Relaxed structures: GaSb/In0.6875Ga0.3125As on GaSb(001)

Each layer is strained to the substrate's lattice, and an alloy is one quasirandom cell.

A superlattice of the two layers (As24Ga30In18Sb24), relaxed in r2SCAN:
96
Lattice="8.6394 0 0 0 8.6394 0 0 0 35.6818" pbc="T T T"
Ga 0.005 0.003 0.812
Ga 4.314 0.003 0.829
Ga 0.005 4.316 0.768
Ga 4.315 4.315 0.813
Sb 2.156 0.003 2.339
Sb 6.484 0 2.327
Sb 2.15 4.315 2.316
Sb 6.49 4.318 2.306
Ga 2.156 2.164 3.844
Ga 6.485 2.164 3.834
Ga 2.156 6.474 3.837
Ga 6.485 6.474 3.832
Sb 4.323 2.162 5.356
Sb 8.638 2.161 5.363
Sb 0 6.478 5.36
Sb 4.322 6.477 5.353
Ga 0 4.32 6.877
Ga 4.322 4.32 6.875
Ga -0.001 8.638 6.879
Ga 4.321 8.639 6.877
Sb 2.159 -0.001 8.4
Sb 2.16 4.319 8.391
Sb 6.481 4.319 8.393
Sb 6.482 8.638 8.402
Ga 2.158 2.165 9.916
Ga 6.484 2.165 9.918
Ga 2.158 6.473 9.916
Ga 6.484 6.473 9.917
Sb 0.001 2.174 11.445
Sb 4.321 2.165 11.429
Sb 0.001 6.465 11.443
Sb 4.321 6.473 11.427
Ga 0 8.638 12.939
Ga 4.321 8.638 12.933
Ga 0 4.32 12.999
Ga 4.321 4.32 12.956
Sb 2.164 8.636 14.445
Sb 6.477 8.637 14.447
Sb 2.183 4.321 14.503
Sb 6.458 4.32 14.505
Ga 2.182 2.131 15.99
Ga 6.459 2.131 15.997
Ga 2.182 6.506 16.001
Ga 6.459 6.506 16.003
Sb 0.004 2.139 17.46
Sb 4.317 2.064 17.538
Sb 0.002 6.498 17.473
Sb 4.319 6.572 17.55
In 0.004 0.005 19.235
Ga 4.317 0.004 19.186
In 0.006 4.312 19.171
In 4.317 4.313 19.165
As 2.284 0.005 20.632
As 6.357 0.015 20.616
As 6.478 4.303 20.648
As 2.164 4.315 20.665
In 6.437 6.475 22.115
In 2.205 2.164 22.174
In 6.435 2.164 22.174
In 2.207 6.476 22.159
As 0 2.153 23.623
As 8.621 6.491 23.571
As 4.345 6.376 23.701
As 4.32 2.267 23.752
Ga 4.338 4.346 25.131
In 8.614 4.345 25.105
In 4.341 8.62 25.109
In 8.612 8.619 25.101
As 2.262 4.421 26.496
As 6.477 0.004 26.635
As 6.372 4.322 26.58
As 2.156 8.543 26.551
In 2.193 2.168 27.91
Ga 6.438 2.161 27.923
Ga 2.196 6.481 27.895
Ga 6.444 6.484 27.906
As 0.001 6.456 29.145
As 8.536 2.184 29.231
As 4.321 6.567 29.267
As 4.415 2.072 29.354
In 4.343 4.344 30.731
In 8.614 4.346 30.718
Ga 4.343 8.617 30.702
In 8.619 8.615 30.667
As 2.254 8.637 32.069
As 6.387 8.614 32.118
As 2.156 4.32 32.189
As 6.482 4.339 32.243
In 2.18 2.127 33.643
In 2.18 6.51 33.647
In 6.461 2.124 33.658
In 6.46 6.511 33.704
As 0.005 2.133 35.155
As 4.316 2.15 35.197
As 0.015 6.505 35.172
As 4.305 6.487 35.215
